Relaxed surfaces of EuTa7O19 (P321)

Miller indices refer to the conventional cell with roughly a = 6.2 Å, c = 19.9 Å. A slab's termination, or an adsorbate's site, needn't be the most stable one. Unless it was free, the lattice is the bulk crystal's, which may come from another functional.

A (10-10) slab (4 Eu, 76 O and 28 Ta atoms, net moment 24 μB), relaxed in r2SCAN with the first 40 atoms held:
108
Lattice="6.228 0 0 0 20.0099 0 0 0 25.5366" pbc="T T F"
O 2.351 0 10.143
O 3.88 10.005 10.147
O 3.884 6.124 10.155
O 3.885 13.886 10.155
O 0 0.45 10.619
Eu 0 3.088 10.619
O 0 5.681 10.619
O 0 10.214 10.619
O 0 13.716 10.619
Ta 0 16.852 10.619
Ta 4.224 0 10.744
Ta 1.989 6.221 10.758
Ta 1.99 10.005 10.768
Ta 1.998 13.789 10.763
O 1.736 8.055 10.859
O 1.648 15.859 10.862
O 4.633 18.107 10.872
O 2.038 11.955 11.033
O 2.08 4.151 11.111
O 4.131 1.903 11.162
O 5.194 15.859 11.924
O 1.017 18.107 11.873
O 5.152 8.055 12.002
O 1.519 1.903 12.162
O 4.762 4.151 12.173
O 4.85 11.955 12.176
Ta 1.11 0 12.291
Ta 5.112 6.221 12.272
Ta 5.104 10.005 12.267
Ta 5.103 13.789 12.277
Ta 3.114 3.158 12.416
O 3.114 6.294 12.416
O 3.114 9.795 12.416
O 3.114 14.329 12.416
Eu 3.114 16.922 12.416
O 3.114 19.56 12.416
O 5.465 0 12.892
O 0.771 6.124 12.88
O 0.766 10.005 12.888
O 0.77 13.886 12.88
O 1.918 15.551 6.292
O 5.105 1.844 6.413
O 1.914 11.925 6.401
O 4.443 18.223 6.388
O 1.39 4.218 6.498
O 2.033 8.076 6.454
O 6.111 6.285 6.895
O 0.001 9.876 6.913
O 0.258 19.596 6.947
Ta 1.823 6.27 7.003
Ta 1.899 10.038 7
Ta 1.955 13.804 7.011
O 6.154 14.323 6.996
Eu 0.093 16.757 7.014
Ta 4.447 19.939 6.981
Ta 0.082 3.078 7.226
O 3.646 6.009 7.547
O 2.638 0.082 7.55
O 3.744 10.023 7.561
O 3.738 13.89 7.575
O 0.845 1.991 8.523
O 5.465 4.078 8.526
O 5.538 11.967 8.61
Ta 5.261 6.258 8.67
Ta 5.319 10.033 8.683
Ta 5.335 13.806 8.744
Ta 0.981 19.908 8.689
O 1.409 6.231 8.819
O 1.495 10.067 8.82
O 1.475 13.817 8.837
O 4.876 19.979 8.825
O 5.464 8.062 8.906
O 5.606 15.875 9.074
O 0.717 18.058 9.09
O 3.831 1.952 13.944
O 2.493 4.136 13.961
O 2.35 11.948 14.129
O 1.762 0.032 14.21
O 4.59 6.192 14.198
O 4.609 9.944 14.215
O 4.524 13.779 14.216
Ta 4.096 0.102 14.346
Ta 2.221 6.204 14.291
O 2.425 8.043 14.425
Ta 2.205 9.977 14.352
Ta 2.146 13.752 14.365
O 2.351 15.932 14.509
O 3.96 18.019 14.511
O 0.625 6.122 15.46
O 0.63 9.987 15.474
O 0.533 14.002 15.488
O 5.752 19.929 15.485
Ta 3.196 16.932 15.808
Eu 3.209 3.255 16.022
O 3.041 5.687 16.039
Ta 5.07 6.207 16.024
Ta 5.013 9.972 16.035
Ta 4.936 13.74 16.032
Ta 1.333 0.073 16.054
O 3.372 0.416 16.088
O 3.115 10.134 16.122
O 2.997 13.725 16.14
O 4.504 15.792 16.537
O 1.328 1.789 16.645
O 5.027 8.086 16.634
O 5.148 11.935 16.581
O 1.992 18.167 16.621
O 5.034 4.462 16.744

A (10-10) slab (4 Eu, 76 O and 28 Ta atoms, net moment 24 μB), relaxed in r2SCAN with the first 34 atoms held:
108
Lattice="6.228 0 0 0 20.0099 0 0 0 25.5366" pbc="T T F"
O 1.918 15.551 6.292
O 5.105 1.844 6.413
O 1.914 11.925 6.401
O 4.443 18.223 6.388
O 1.39 4.218 6.498
O 2.033 8.076 6.454
O 6.111 6.285 6.895
O 0.001 9.876 6.913
O 0.258 19.596 6.948
Ta 1.823 6.27 7.003
Ta 1.899 10.038 7
Ta 1.955 13.804 7.011
O 6.154 14.323 6.996
Eu 0.093 16.757 7.014
Ta 4.447 19.939 6.981
Ta 0.082 3.078 7.226
O 3.646 6.009 7.547
O 2.638 0.082 7.551
O 3.744 10.023 7.562
O 3.738 13.89 7.575
O 0.845 1.991 8.523
O 5.465 4.078 8.526
O 5.538 11.967 8.61
Ta 5.261 6.258 8.67
Ta 5.319 10.033 8.683
Ta 5.335 13.806 8.744
Ta 0.981 19.908 8.69
O 1.409 6.231 8.819
O 1.495 10.067 8.82
O 1.475 13.817 8.837
O 4.876 19.979 8.825
O 5.464 8.062 8.906
O 5.606 15.875 9.074
O 0.717 18.058 9.09
O 3.818 6.171 10.205
O 3.817 10.009 10.247
O 2.49 19.95 10.23
O 3.84 13.905 10.268
O 0.175 0.486 10.509
O 6.136 5.635 10.48
O 6.148 10.223 10.523
O 6.164 13.733 10.57
Ta 0.027 16.835 10.604
Eu 0.048 3.097 10.68
Ta 4.412 0.029 10.814
Ta 1.863 6.24 10.835
O 1.658 8.072 10.805
O 1.688 15.864 10.778
O 4.733 18.099 10.789
Ta 1.891 10.015 10.896
Ta 1.912 13.795 10.883
O 2.104 4.142 11.036
O 1.968 11.967 11.035
O 4.213 1.937 11.084
O 5.06 8.067 11.92
O 5.208 15.875 11.93
O 1.108 18.075 11.869
Ta 4.985 6.234 12.061
Ta 4.99 10.001 12.091
Ta 4.976 13.775 12.137
Ta 1.354 19.993 12.108
O 1.623 1.917 12.158
O 4.788 4.162 12.171
O 4.765 11.952 12.17
Eu 3.168 16.928 12.268
Ta 3.144 3.187 12.378
O 3.008 6.273 12.413
O 3.35 19.515 12.431
O 2.999 9.851 12.49
O 3.009 14.376 12.493
O 5.686 0.071 12.734
O 0.688 6.107 12.678
O 0.661 10.012 12.756
O 0.666 13.883 12.796
O 3.96 1.962 13.847
O 2.465 4.119 13.907
O 1.898 0.031 14.088
O 4.554 6.248 14.071
O 4.577 9.898 14.138
O 2.21 11.979 14.132
O 4.501 13.73 14.139
Ta 4.297 0.116 14.268
Ta 2.134 6.207 14.259
O 2.284 8.048 14.378
Ta 2.13 10.009 14.375
Ta 2.04 13.799 14.363
O 2.352 15.99 14.441
O 4.087 18.041 14.455
O 0.559 6.076 15.345
O 0.568 10.009 15.445
O 5.9 19.919 15.374
O 0.473 14.091 15.452
Ta 3.256 16.965 15.714
Ta 1.493 0.08 15.921
Eu 3.247 3.206 15.937
Ta 4.986 6.208 15.885
Ta 4.945 9.953 15.926
Ta 4.868 13.728 15.933
O 3.517 0.48 15.978
O 2.996 5.709 15.955
O 3.036 10.145 16.087
O 2.931 13.777 16.096
O 4.971 8.072 16.525
O 5.082 11.926 16.468
O 4.502 15.788 16.46
O 1.432 1.793 16.551
O 5.002 4.444 16.596
O 2.095 18.233 16.558

A (10-10) slab with H added as an adsorbate (4 Eu, 1 H, 76 O and 28 Ta atoms, net moment 25 μB), relaxed in r2SCAN with the first 34 atoms held:
109
Lattice="6.228 0 0 0 20.0099 0 0 0 25.5366" pbc="T T F"
O 1.918 15.551 6.292
O 5.105 1.844 6.413
O 1.914 11.925 6.401
O 4.443 18.223 6.388
O 1.39 4.218 6.498
O 2.033 8.076 6.454
O 6.111 6.285 6.895
O 0.001 9.876 6.913
O 0.258 19.596 6.948
Ta 1.823 6.27 7.003
Ta 1.899 10.038 7
Ta 1.955 13.804 7.011
O 6.154 14.323 6.996
Eu 0.093 16.757 7.014
Ta 4.447 19.939 6.981
Ta 0.082 3.078 7.226
O 3.646 6.009 7.547
O 2.638 0.082 7.551
O 3.744 10.023 7.562
O 3.738 13.89 7.575
O 0.845 1.991 8.523
O 5.465 4.078 8.526
O 5.538 11.967 8.61
Ta 5.261 6.258 8.67
Ta 5.319 10.033 8.683
Ta 5.335 13.806 8.744
Ta 0.981 19.908 8.69
O 1.409 6.231 8.819
O 1.495 10.067 8.82
O 1.475 13.817 8.837
O 4.876 19.979 8.825
O 5.464 8.062 8.906
O 5.606 15.875 9.074
O 0.717 18.058 9.09
O 3.815 6.162 10.223
O 3.842 13.896 10.232
O 2.483 19.982 10.232
O 3.812 9.998 10.265
O 0.16 0.498 10.53
O 6.133 5.66 10.512
O 6.136 10.201 10.535
O 6.159 13.701 10.583
Ta 0.011 16.847 10.603
Eu 0.046 3.083 10.722
Ta 4.391 0.039 10.817
Ta 1.872 6.222 10.831
Ta 1.917 13.791 10.81
O 1.651 15.831 10.779
O 4.728 18.117 10.778
O 1.652 8.061 10.854
Ta 1.881 10.015 10.892
O 1.954 11.961 11.024
O 4.191 1.932 11.195
O 2.107 4.166 11.202
O 1.08 18.087 11.828
O 5.197 15.859 11.908
O 5.064 8.071 12.008
Ta 4.976 6.227 12.086
Ta 4.967 10.022 12.099
Ta 4.948 13.796 12.121
Ta 1.327 19.986 12.131
O 4.754 11.969 12.206
Eu 3.142 16.953 12.244
O 1.611 1.906 12.269
O 4.764 4.188 12.263
O 3.003 6.331 12.428
O 2.99 14.316 12.429
O 3.325 19.475 12.428
Ta 3.152 3.157 12.526
O 2.979 9.911 12.505
O 5.663 0.027 12.776
O 0.671 6.111 12.753
O 0.646 10.108 12.779
O 0.624 13.875 12.86
O 3.9 1.824 13.924
O 2.572 4.164 14.1
O 4.571 9.93 14.146
O 4.472 13.88 14.141
O 1.855 19.89 14.115
Ta 2.118 6.301 14.227
O 4.438 6.264 14.162
O 2.199 16.015 14.199
O 2.026 8.135 14.264
O 2.373 12.085 14.272
Ta 2 13.91 14.258
Ta 4.271 19.889 14.287
Ta 2.07 10.124 14.36
O 3.973 17.874 14.468
O 0.581 5.958 15.384
O 0.532 10.336 15.445
O 5.87 19.617 15.388
O 0.478 13.975 15.487
Ta 3.196 16.619 15.709
Ta 5.04 6.28 15.924
Ta 4.92 10.051 15.928
Ta 4.894 13.879 15.923
Ta 1.454 19.787 15.944
O 3.489 0.288 15.991
Eu 3.223 2.785 15.965
O 2.892 14.499 16.02
O 2.991 9.966 16.086
O 2.939 6.588 16.178
H 2.679 7.483 16.432
O 4.803 15.873 16.448
O 5.172 8.204 16.522
O 4.821 12.06 16.489
O 4.619 4.616 16.596
O 2.12 17.932 16.563
O 1.338 1.445 16.665

A (10-10) slab with H added as an adsorbate (4 Eu, 1 H, 76 O and 28 Ta atoms, net moment 25 μB), relaxed in r2SCAN with the first 34 atoms held:
109
Lattice="6.228 0 0 0 20.0099 0 0 0 25.5366" pbc="T T F"
O 1.918 15.551 6.292
O 5.105 1.844 6.413
O 1.914 11.925 6.401
O 4.443 18.223 6.388
O 1.39 4.218 6.498
O 2.033 8.076 6.454
O 6.111 6.285 6.895
O 0.001 9.876 6.913
O 0.258 19.596 6.948
Ta 1.823 6.27 7.003
Ta 1.899 10.038 7
Ta 1.955 13.804 7.011
O 6.154 14.323 6.996
Eu 0.093 16.757 7.014
Ta 4.447 19.939 6.981
Ta 0.082 3.078 7.226
O 3.646 6.009 7.547
O 2.638 0.082 7.551
O 3.744 10.023 7.562
O 3.738 13.89 7.575
O 0.845 1.991 8.523
O 5.465 4.078 8.526
O 5.538 11.967 8.61
Ta 5.261 6.258 8.67
Ta 5.319 10.033 8.683
Ta 5.335 13.806 8.744
Ta 0.981 19.908 8.69
O 1.409 6.231 8.819
O 1.495 10.067 8.82
O 1.475 13.817 8.837
O 4.876 19.979 8.825
O 5.464 8.062 8.906
O 5.606 15.875 9.074
O 0.717 18.058 9.09
O 3.806 6.168 10.241
O 3.839 13.9 10.227
O 2.456 19.957 10.233
O 3.786 10.024 10.301
O 0.141 0.502 10.509
O 6.135 5.637 10.452
O 6.126 10.227 10.513
O 6.146 13.685 10.615
Ta 6.202 16.864 10.622
Eu 0.023 3.11 10.676
Ta 1.921 13.811 10.748
Ta 4.373 0.054 10.821
O 1.617 15.821 10.841
O 4.684 18.091 10.804
Ta 1.909 6.248 10.86
O 1.689 8.105 10.857
Ta 1.868 10.034 10.928
O 4.156 1.922 11.142
O 2.12 4.173 11.097
O 1.982 12.002 11.052
O 5.163 8.06 11.841
O 5.175 15.835 11.928
O 1.05 18.078 11.864
Ta 1.282 -0.001 12.102
Ta 4.989 6.211 12.063
Ta 4.929 9.942 12.074
Ta 4.885 13.757 12.125
O 1.593 1.921 12.206
O 4.75 4.157 12.171
O 4.718 11.949 12.234
Eu 3.131 16.951 12.337
O 2.951 14.32 12.442
O 3.276 19.498 12.437
Ta 3.097 3.228 12.457
O 0.765 6.042 12.535
O 3.067 6.391 12.576
O 2.979 9.874 12.618
O 5.591 0.048 12.718
O 0.635 10.267 12.684
O 0.529 13.871 12.965
O 3.869 1.911 13.906
O 2.445 4.167 13.999
O 5.135 6.12 14.006
O 4.915 9.515 14.058
O 1.769 19.99 14.086
O 4.443 13.767 14.217
Ta 1.915 13.851 14.181
Ta 4.16 0.037 14.257
Ta 1.778 6.354 14.29
O 1.339 8.179 14.268
O 2.306 12.068 14.306
Ta 1.775 10.073 14.351
O 3.879 17.95 14.499
O 2.435 15.739 14.652
O 5.747 19.781 15.329
O 3.19 6.708 15.432
O 0.469 10.555 15.601
O 0.721 5.736 15.749
O 0.647 13.912 15.701
Ta 5.024 6.207 15.843
O 3.011 9.826 15.796
Ta 4.908 9.807 15.829
Eu 3.025 2.933 15.911
Ta 5.036 13.581 15.936
Ta 3.269 16.937 15.949
Ta 1.321 19.935 15.912
O 3.341 0.372 15.975
O 4.663 11.854 16.493
O 1.851 18.044 16.508
O 1.194 1.594 16.623
O 4.437 4.616 16.578
O 5.239 8.083 16.566
O 4.055 15.038 16.611
O 4.571 17.5 17.224
H 5.241 16.944 17.628

A (10-10) slab with H added as an adsorbate (4 Eu, 1 H, 76 O and 28 Ta atoms, net moment 25 μB), relaxed in r2SCAN with the first 34 atoms held:
109
Lattice="6.228 0 0 0 20.0099 0 0 0 25.5366" pbc="T T F"
O 1.918 15.551 6.292
O 5.105 1.844 6.413
O 1.914 11.925 6.401
O 4.443 18.223 6.388
O 1.39 4.218 6.498
O 2.033 8.076 6.454
O 6.111 6.285 6.895
O 0.001 9.876 6.913
O 0.258 19.596 6.948
Ta 1.823 6.27 7.003
Ta 1.899 10.038 7
Ta 1.955 13.804 7.011
O 6.154 14.323 6.996
Eu 0.093 16.757 7.014
Ta 4.447 19.939 6.981
Ta 0.082 3.078 7.226
O 3.646 6.009 7.547
O 2.638 0.082 7.551
O 3.744 10.023 7.562
O 3.738 13.89 7.575
O 0.845 1.991 8.523
O 5.465 4.078 8.526
O 5.538 11.967 8.61
Ta 5.261 6.258 8.67
Ta 5.319 10.033 8.683
Ta 5.335 13.806 8.744
Ta 0.981 19.908 8.69
O 1.409 6.231 8.819
O 1.495 10.067 8.82
O 1.475 13.817 8.837
O 4.876 19.979 8.825
O 5.464 8.062 8.906
O 5.606 15.875 9.074
O 0.717 18.058 9.09
O 3.812 6.185 10.221
O 3.811 10.025 10.25
O 2.485 19.955 10.228
O 3.831 13.911 10.269
O 0.163 0.481 10.516
O 6.139 5.656 10.487
O 6.146 10.239 10.526
O 6.158 13.703 10.577
Ta 0.015 16.839 10.603
Eu 0.043 3.097 10.679
Ta 4.399 0.023 10.806
Ta 1.875 6.243 10.847
O 1.656 8.065 10.823
O 1.657 15.842 10.79
O 4.722 18.108 10.797
Ta 1.889 10.023 10.885
Ta 1.909 13.793 10.869
O 2.128 4.153 11.027
O 4.197 1.935 11.107
O 1.972 11.959 11.069
O 5.078 8.086 11.872
O 5.208 15.859 11.92
O 1.084 18.087 11.859
Ta 4.976 6.26 12.04
Ta 4.98 10.019 12.085
Ta 4.966 13.785 12.137
Ta 1.335 19.995 12.106
O 1.625 1.912 12.171
O 4.786 4.192 12.22
O 4.731 11.957 12.169
Ta 3.145 3.196 12.346
Eu 3.147 16.919 12.274
O 3.329 19.527 12.438
O 3.021 6.241 12.471
O 2.989 9.771 12.489
O 2.989 14.356 12.498
O 0.686 6.086 12.694
O 5.665 0.071 12.756
O 0.649 10.006 12.768
O 0.641 13.861 12.828
O 3.962 1.953 13.852
O 2.428 4.086 13.908
O 1.863 0.018 14.101
O 4.734 6.516 14.054
O 4.54 10.017 14.137
Ta 4.264 0.1 14.248
O 2.198 11.946 14.158
O 4.469 13.746 14.15
Ta 2.029 6.15 14.271
O 2.181 7.985 14.412
Ta 2.112 9.975 14.355
Ta 2.021 13.773 14.355
O 2.31 15.97 14.477
O 4.04 18.034 14.479
O 0.544 9.991 15.433
O 5.851 19.87 15.388
O 0.561 5.862 15.459
O 0.45 14.064 15.465
Ta 3.215 16.953 15.73
Ta 4.963 6.32 15.835
Ta 1.435 0.054 15.926
Eu 3.185 3.026 15.857
O 3.115 5.667 15.89
Ta 4.927 10.037 15.921
Ta 4.839 13.76 15.94
O 3.459 0.527 15.968
O 3.012 10.038 16.092
O 2.905 13.76 16.105
O 5.006 8.094 16.508
O 5.046 11.936 16.5
O 4.481 15.783 16.473
O 1.31 1.772 16.572
O 2.059 18.23 16.577
O 5.04 4.416 16.725
H 5.93 4.06 16.818

A (10-10) slab with H added as an adsorbate (4 Eu, 1 H, 76 O and 28 Ta atoms, net moment 25 μB), relaxed in r2SCAN with the first 34 atoms held:
109
Lattice="6.228 0 0 0 20.0099 0 0 0 25.5366" pbc="T T F"
O 1.918 15.551 6.292
O 5.105 1.844 6.413
O 1.914 11.925 6.401
O 4.443 18.223 6.388
O 1.39 4.218 6.498
O 2.033 8.076 6.454
O 6.111 6.285 6.895
O 0.001 9.876 6.913
O 0.258 19.596 6.948
Ta 1.823 6.27 7.003
Ta 1.899 10.038 7
Ta 1.955 13.804 7.011
O 6.154 14.323 6.996
Eu 0.093 16.757 7.014
Ta 4.447 19.939 6.981
Ta 0.082 3.078 7.226
O 3.646 6.009 7.547
O 2.638 0.082 7.551
O 3.744 10.023 7.562
O 3.738 13.89 7.575
O 0.845 1.991 8.523
O 5.465 4.078 8.526
O 5.538 11.967 8.61
Ta 5.261 6.258 8.67
Ta 5.319 10.033 8.683
Ta 5.335 13.806 8.744
Ta 0.981 19.908 8.69
O 1.409 6.231 8.819
O 1.495 10.067 8.82
O 1.475 13.817 8.837
O 4.876 19.979 8.825
O 5.464 8.062 8.906
O 5.606 15.875 9.074
O 0.717 18.058 9.09
O 3.796 6.14 10.21
O 2.458 19.968 10.206
O 3.817 10.044 10.3
O 3.842 13.855 10.252
O 0.135 0.511 10.502
O 6.138 5.642 10.472
O 6.163 10.246 10.542
O 6.153 13.662 10.609
Ta 6.213 16.848 10.613
Eu 0.028 3.104 10.659
Ta 4.371 0.05 10.797
O 1.7 8.131 10.845
Ta 1.923 13.803 10.811
O 1.633 15.816 10.793
O 4.703 18.112 10.762
Ta 1.868 6.251 10.851
Ta 1.924 10.04 10.907
O 4.159 1.943 11.092
O 2.094 4.208 11.114
O 1.969 11.972 11.101
O 5.1 8.046 11.667
O 1.044 18.101 11.816
O 5.183 15.841 11.907
Ta 1.272 0.001 12.091
O 4.74 4.183 12.146
Ta 4.989 6.213 12.052
Ta 5.003 9.906 12.076
O 1.58 1.932 12.159
Ta 4.979 13.746 12.181
Eu 3.128 16.991 12.193
Ta 3.12 3.173 12.397
O 3.007 6.452 12.449
O 4.839 11.915 12.368
O 3.259 19.525 12.398
O 3.004 14.293 12.451
O 5.58 0.055 12.707
O 0.679 6.175 12.659
O 3.076 9.959 12.656
O 0.704 10.114 12.791
O 0.63 13.909 12.908
O 3.848 1.889 13.849
O 2.493 4.165 13.93
O 4.576 6.091 14.047
O 5.023 8.97 13.953
O 1.734 0.019 14.063
O 2.069 16.132 14.115
Ta 4.167 20.007 14.234
Ta 2.171 6.231 14.303
Ta 1.941 10.096 14.348
O 4.37 13.937 14.264
Ta 2.061 13.961 14.272
O 2.178 12.12 14.398
O 3.804 18.011 14.395
O 2.022 8.166 14.482
O 0.607 5.775 15.294
O 5.738 19.723 15.334
O 0.499 14.193 15.507
O 0.465 10.278 15.635
Ta 2.975 16.817 15.621
Ta 5.067 9.309 15.687
O 3.426 10.199 15.743
Ta 5.013 5.834 15.849
O 3.34 0.405 15.939
Eu 3.025 2.855 15.884
Ta 1.314 19.923 15.894
O 3.024 5.992 15.992
Ta 4.967 14.457 15.98
O 2.864 14.804 16.033
O 4.783 16.332 16.276
O 4.839 4.113 16.474
O 1.886 18.07 16.52
O 5.165 7.673 16.619
O 1.183 1.552 16.656
O 4.772 13.242 17.432
H 3.913 13.054 17.82

A (10-10) slab (4 Eu, 76 O and 28 Ta atoms, net moment 24 μB), relaxed in r2SCAN with the first 34 atoms held:
108
Lattice="6.228 0 0 0 20.0099 0 0 0 25.5366" pbc="T T F"
O 1.918 15.551 6.292
O 5.105 1.844 6.413
O 1.914 11.925 6.401
O 4.443 18.223 6.388
O 1.39 4.218 6.498
O 2.033 8.076 6.454
O 6.111 6.285 6.895
O 0.001 9.876 6.913
O 0.258 19.596 6.948
Ta 1.823 6.27 7.003
Ta 1.899 10.038 7
Ta 1.955 13.804 7.011
O 6.154 14.323 6.996
Eu 0.093 16.757 7.014
Ta 4.447 19.939 6.981
Ta 0.082 3.078 7.226
O 3.646 6.009 7.547
O 2.638 0.082 7.551
O 3.744 10.023 7.562
O 3.738 13.89 7.575
O 0.845 1.991 8.523
O 5.465 4.078 8.526
O 5.538 11.967 8.61
Ta 5.261 6.258 8.67
Ta 5.319 10.033 8.683
Ta 5.335 13.806 8.744
Ta 0.981 19.908 8.69
O 1.409 6.231 8.819
O 1.495 10.067 8.82
O 1.475 13.817 8.837
O 4.876 19.979 8.825
O 5.464 8.062 8.906
O 5.606 15.875 9.074
O 0.717 18.058 9.09
O 3.804 6.135 10.195
O 2.465 19.967 10.196
O 3.824 10.028 10.298
O 3.849 13.849 10.262
O 0.145 0.512 10.495
O 6.139 5.628 10.47
O 6.172 10.224 10.539
O 6.152 13.686 10.593
Ta 0.01 16.835 10.613
Eu 0.033 3.105 10.66
Ta 4.38 0.052 10.795
Ta 1.868 6.244 10.835
O 1.708 8.115 10.83
O 1.673 15.853 10.754
O 4.722 18.117 10.764
Ta 1.933 10.036 10.917
Ta 1.907 13.806 10.854
O 4.191 1.962 11.03
O 2.083 4.188 11.045
O 1.982 11.963 11.076
O 5.104 8.034 11.667
O 1.065 18.104 11.82
O 5.205 15.86 11.918
Ta 4.99 6.22 12.044
Ta 1.29 0 12.085
O 1.578 1.941 12.115
O 4.762 4.174 12.139
Ta 5.013 9.917 12.082
Ta 4.984 13.748 12.204
Eu 3.157 16.996 12.197
O 4.866 11.902 12.33
Ta 3.123 3.172 12.372
O 3.01 6.408 12.421
O 3.035 14.36 12.426
O 3.276 19.548 12.387
O 5.601 0.08 12.701
O 0.689 6.164 12.661
O 3.085 9.947 12.655
O 0.72 10.085 12.784
O 0.715 13.932 12.789
O 3.85 1.922 13.801
O 2.449 4.146 13.858
O 4.546 6.141 14.047
O 5.036 8.978 13.953
O 1.753 0.037 14.05
O 2.184 16.183 14.07
Ta 4.209 0.028 14.24
O 4.385 13.859 14.23
Ta 2.16 6.265 14.27
O 2.144 12.112 14.346
Ta 2.114 14.025 14.278
Ta 1.955 10.186 14.358
O 3.858 18.077 14.379
O 2.103 8.128 14.508
O 0.583 5.828 15.279
O 5.771 19.815 15.35
O 0.571 14.298 15.36
O 0.488 10.216 15.64
Ta 5.057 9.3 15.691
O 3.436 10.214 15.715
Ta 3.051 16.874 15.656
Eu 3.038 2.986 15.848
Ta 5.007 5.813 15.831
O 3.374 0.518 15.919
O 3.002 5.688 15.947
Ta 1.36 20.003 15.883
Ta 5.012 14.482 16.001
O 2.911 14.88 15.973
O 4.931 4.036 16.389
O 4.755 16.439 16.385
O 1.946 18.18 16.505
O 1.247 1.686 16.575
O 5.053 7.64 16.603
O 4.931 13.338 17.296
